Relaxed structures from a DFT study of C2H6 adsorbed on amorphous SiO2 with 4.1 Si-CH3 per nm²

They can include metastable forms and reference structures, such as a clean host or a free molecule. Learned potentials proposed many of the starting structures, and made any amorphous part.

A slab (C8H30O54Si29), relaxed in r2SCAN+rVV10 with the first 34 atoms held:
121
Lattice="12.0481 0 0 -0.1842 12.0409 0 0 0 32" pbc="T T F"
H 6.495 8.504 5
H 1.397 2.37 5.221
H 5.891 4.253 5.189
H 11.44 11.547 5.236
O 0.269 11.591 5.618
O 0.771 2.226 5.933
O 8.161 3.645 6.092
H 10.633 4.226 6.212
Si 6.606 3.958 6.436
Si 6.571 8.685 6.449
Si 0.771 0.764 6.654
O 7.192 10.182 6.744
H 2.94 4.14 6.884
Si 9.444 3.98 7.027
O 5.941 2.668 7.147
O 7.549 7.546 7.092
O 5.076 8.57 7.086
O 2.237 0.405 7.21
O 6.488 5.182 7.481
O 9.145 0.083 7.704
O 11.695 0.874 7.784
O 9.067 5.368 7.81
O 3.884 10.753 7.875
O 9.703 2.679 7.951
Si 7.654 6.183 7.968
Si 7.948 10.878 8
Si 3.326 0.06 8.346
Si 10.2 1.178 8.301
Si 4.285 9.267 8.312
O 8.806 9.659 8.647
O 2.967 8.441 8.835
O 6.863 11.426 9.101
O 5.329 9.28 9.562
O 2.308 11.819 9.685
Si 2.996 4.306 8.333
O 2.99 5.899 8.482
O 4.469 1.164 8.659
Si 5.355 2.518 8.666
O 4.364 3.744 8.986
O 1.774 3.629 9.161
O 7.332 6.454 9.528
Si 2.849 7.032 9.595
O 6.511 2.626 9.815
O 10.331 1.085 9.901
Si 9.222 9.486 10.204
O 1.418 6.821 10.335
O 10.702 10.048 10.441
O 11.705 3.273 10.575
O 4.144 7.031 10.585
Si 1.276 3.341 10.677
O 9.043 7.975 10.717
Si 7.104 11.457 10.711
O 9.016 3.143 10.819
Si 10.438 2.334 10.931
Si 4.982 8.399 10.918
Si 7.57 2.41 11.026
Si 7.705 7.088 10.965
Si 2.025 0.321 11.129
O 7.921 0.843 11.064
O 8.202 10.357 11.093
O 1.972 1.957 11.204
O 0.337 11.861 11.354
O 6.424 7.96 11.513
O 1.652 4.597 11.67
Si 11.458 10.612 11.75
O 5.882 11.226 11.744
Si 1.169 6.159 11.801
O 3.973 9.255 11.849
O 8.065 5.993 12.075
O 0.339 9.365 12.194
O 2.791 11.668 12.248
O 10.738 1.775 12.404
O 11.721 6.207 12.439
O 7.053 2.729 12.538
O 1.955 7.203 12.794
Si 3.383 10.312 12.932
O 10.417 11.197 12.866
H 10.404 4.32 13.158
H 8.929 3.447 13.287
Si 1.167 8.553 13.323
Si 5.993 11.199 13.406
Si 10.323 0.657 13.503
H 4.343 4.106 13.535
Si 8.576 5.843 13.626
C 9.488 4.242 13.745
H 7.102 9.081 13.713
H 8.312 10.352 13.706
O 8.76 0.968 13.842
H 2.246 2.695 13.765
O 6.207 0.681 13.928
Si 7.353 1.813 13.894
O 2.271 9.583 13.865
O 4.564 10.67 13.947
Si 11.33 6.65 14.001
O 9.737 6.958 14
C 7.313 10.098 14.046
H 3.011 5.05 14.186
C 3.669 4.203 14.39
O 0.066 8.042 14.386
H 6.314 5.423 14.471
C 2.885 2.919 14.622
H 6.747 7.124 14.613
C 7.123 6.106 14.733
H 0.358 0.7 14.781
H 3.55 2.064 14.763
H 9.757 3.961 14.761
H -0.004 4.399 14.81
C 11.348 0.832 15.017
H 7.291 10.112 15.138
C 11.96 5.404 15.222
H 4.268 4.468 15.265
H 11.223 1.817 15.471
C 7.146 2.743 15.465
H 2.246 2.997 15.504
H 6.139 3.163 15.498
H 0.907 5.72 15.544
H 7.858 3.537 15.655
H 11.075 0.078 15.758
H 7.37 5.964 15.786
H 11.331 5.357 16.113
H 7.22 2.012 16.274

A slab (C8H30O54Si29), relaxed in r2SCAN+rVV10 with the first 34 atoms held:
121
Lattice="12.0481 0 0 -0.1842 12.0409 0 0 0 32" pbc="T T F"
H 6.495 8.504 5
H 1.397 2.37 5.221
H 5.891 4.253 5.189
H 11.44 11.547 5.236
O 0.269 11.591 5.618
O 0.771 2.226 5.933
O 8.161 3.645 6.092
H 10.633 4.226 6.212
Si 6.606 3.958 6.436
Si 6.571 8.685 6.449
Si 0.771 0.764 6.654
O 7.192 10.182 6.744
H 2.94 4.14 6.884
Si 9.444 3.98 7.027
O 5.941 2.668 7.147
O 7.549 7.546 7.092
O 5.076 8.57 7.086
O 2.237 0.405 7.21
O 6.488 5.182 7.481
O 9.145 0.083 7.704
O 11.695 0.874 7.784
O 9.067 5.368 7.81
O 3.884 10.753 7.875
O 9.703 2.679 7.951
Si 7.654 6.183 7.968
Si 7.948 10.878 8
Si 3.326 0.06 8.346
Si 10.2 1.178 8.301
Si 4.285 9.267 8.312
O 8.806 9.659 8.647
O 2.967 8.441 8.835
O 6.863 11.426 9.101
O 5.329 9.28 9.562
O 2.308 11.819 9.685
Si 2.995 4.306 8.334
O 2.986 5.899 8.482
O 4.469 1.165 8.659
Si 5.356 2.519 8.667
O 4.363 3.744 8.986
O 1.773 3.628 9.161
O 7.331 6.454 9.527
Si 2.847 7.032 9.595
O 6.509 2.627 9.819
O 10.332 1.089 9.902
Si 9.223 9.486 10.204
O 1.417 6.821 10.338
O 10.703 10.046 10.437
O 11.705 3.272 10.579
O 4.144 7.029 10.583
Si 1.275 3.339 10.678
O 9.043 7.975 10.715
Si 7.105 11.457 10.711
O 9.014 3.144 10.833
Si 10.437 2.334 10.936
Si 4.981 8.397 10.915
Si 7.568 2.406 11.031
Si 7.706 7.088 10.962
Si 2.027 0.321 11.13
O 7.927 0.841 11.054
O 8.202 10.356 11.094
O 1.975 1.956 11.203
O 0.341 11.857 11.354
O 6.424 7.958 11.512
O 1.651 4.596 11.67
Si 11.464 10.606 11.745
O 5.884 11.233 11.747
Si 1.166 6.155 11.803
O 3.973 9.251 11.848
O 8.067 5.993 12.072
O 0.344 9.356 12.185
O 2.796 11.667 12.246
O 10.741 1.775 12.41
O 11.717 6.199 12.441
O 7.046 2.708 12.544
O 1.953 7.196 12.797
Si 3.384 10.309 12.93
O 10.425 11.188 12.863
H 4.043 3.291 12.982
H 8.859 3.474 13.326
H 10.363 4.298 13.268
Si 1.167 8.548 13.321
Si 5.994 11.194 13.409
Si 10.323 0.646 13.498
Si 8.552 5.872 13.635
H 7.117 9.081 13.654
H 8.316 10.358 13.723
O 8.754 0.937 13.815
C 9.419 4.254 13.811
O 6.206 0.67 13.949
Si 7.358 1.795 13.9
H 1.749 2.686 13.874
O 2.27 9.581 13.862
O 4.564 10.661 13.946
C 3.742 3.534 14.002
H 3.418 4.577 14.008
Si 11.323 6.65 14
O 9.732 6.968 13.998
C 7.312 10.084 14.034
H 6.233 5.597 14.419
O 0.063 8.042 14.383
H 2.972 1.56 14.462
C 2.644 2.602 14.495
H 4.629 3.458 14.633
H 6.788 7.255 14.601
C 7.087 6.211 14.71
H 0.339 0.67 14.815
H 9.623 3.982 14.844
H 11.94 4.384 14.867
C 11.326 0.821 15.027
H 7.27 10.054 15.126
C 11.954 5.411 15.225
H 7.078 3.799 15.36
H 11.21 1.813 15.467
C 7.242 2.734 15.483
H 2.355 2.829 15.524
H 0.941 5.673 15.457
H 11.027 0.08 15.771
H 7.3 6.043 15.768
H 6.406 2.326 16.054
H 8.149 2.596 16.075
H 11.391 5.458 16.161

A slab (C8H30O54Si29), relaxed in r2SCAN+rVV10 with the first 34 atoms held:
121
Lattice="12.0481 0 0 -0.1842 12.0409 0 0 0 32" pbc="T T F"
H 6.495 8.504 5
H 1.397 2.37 5.221
H 5.891 4.253 5.189
H 11.44 11.547 5.236
O 0.269 11.591 5.618
O 0.771 2.226 5.933
O 8.161 3.645 6.092
H 10.633 4.226 6.212
Si 6.606 3.958 6.436
Si 6.571 8.685 6.449
Si 0.771 0.764 6.654
O 7.192 10.182 6.744
H 2.94 4.14 6.884
Si 9.444 3.98 7.027
O 5.941 2.668 7.147
O 7.549 7.546 7.092
O 5.076 8.57 7.086
O 2.237 0.405 7.21
O 6.488 5.182 7.481
O 9.145 0.083 7.704
O 11.695 0.874 7.784
O 9.067 5.368 7.81
O 3.884 10.753 7.875
O 9.703 2.679 7.951
Si 7.654 6.183 7.968
Si 7.948 10.878 8
Si 3.326 0.06 8.346
Si 10.2 1.178 8.301
Si 4.285 9.267 8.312
O 8.806 9.659 8.647
O 2.967 8.441 8.835
O 6.863 11.426 9.101
O 5.329 9.28 9.562
O 2.308 11.819 9.685
Si 2.997 4.306 8.334
O 2.99 5.9 8.481
O 4.469 1.165 8.659
Si 5.356 2.518 8.666
O 4.364 3.744 8.986
O 1.775 3.631 9.163
O 7.33 6.455 9.527
Si 2.849 7.032 9.595
O 6.511 2.625 9.816
O 10.331 1.084 9.901
Si 9.223 9.485 10.204
O 1.42 6.82 10.337
O 10.703 10.046 10.438
O 11.705 3.271 10.575
O 4.146 7.03 10.585
Si 1.275 3.341 10.679
O 9.043 7.975 10.716
Si 7.104 11.455 10.711
O 9.016 3.141 10.821
Si 10.438 2.332 10.931
Si 4.982 8.399 10.917
Si 7.569 2.408 11.027
Si 7.705 7.087 10.963
Si 2.026 0.321 11.13
O 7.92 0.841 11.065
O 8.204 10.357 11.093
O 1.973 1.957 11.205
O 0.338 11.86 11.354
O 6.424 7.959 11.513
O 1.648 4.596 11.674
Si 11.46 10.61 11.747
O 5.884 11.221 11.745
Si 1.166 6.159 11.803
O 3.971 9.252 11.85
O 8.065 5.988 12.069
O 0.341 9.363 12.188
O 2.793 11.668 12.248
O 10.741 1.771 12.404
O 11.717 6.209 12.438
O 7.053 2.725 12.54
O 1.951 7.201 12.798
Si 3.383 10.31 12.932
O 10.418 11.193 12.864
H 10.405 4.319 13.162
H 8.932 3.442 13.288
Si 1.165 8.552 13.323
Si 5.995 11.191 13.407
Si 10.325 0.653 13.502
H 4.227 3.909 13.514
Si 8.571 5.837 13.622
C 9.488 4.24 13.745
H 7.102 9.071 13.711
H 8.313 10.341 13.708
O 8.762 0.964 13.84
H 2.062 2.602 13.802
O 6.211 0.673 13.93
Si 7.354 1.807 13.894
O 2.269 9.583 13.864
O 4.564 10.665 13.947
Si 11.322 6.653 13.999
O 9.728 6.956 13.999
C 7.313 10.088 14.046
H 2.958 4.914 14.2
C 3.579 4.036 14.385
O 0.058 8.046 14.383
H 6.309 5.395 14.458
C 2.74 2.791 14.637
H 6.719 7.102 14.589
C 7.108 6.091 14.719
H 0.36 0.683 14.785
H 3.367 1.905 14.755
H 9.754 3.962 14.763
H -0.007 4.404 14.813
C 11.35 0.824 15.017
H 7.29 10.099 15.139
H 4.212 4.267 15.245
C 11.953 5.409 15.222
H 11.231 1.812 15.466
C 7.151 2.733 15.468
H 2.135 2.895 15.541
H 6.133 3.121 15.522
H 0.897 5.73 15.547
H 7.841 3.551 15.643
H 11.069 0.076 15.76
H 7.35 5.961 15.776
H 11.32 5.363 16.111
H 7.265 2.006 16.276
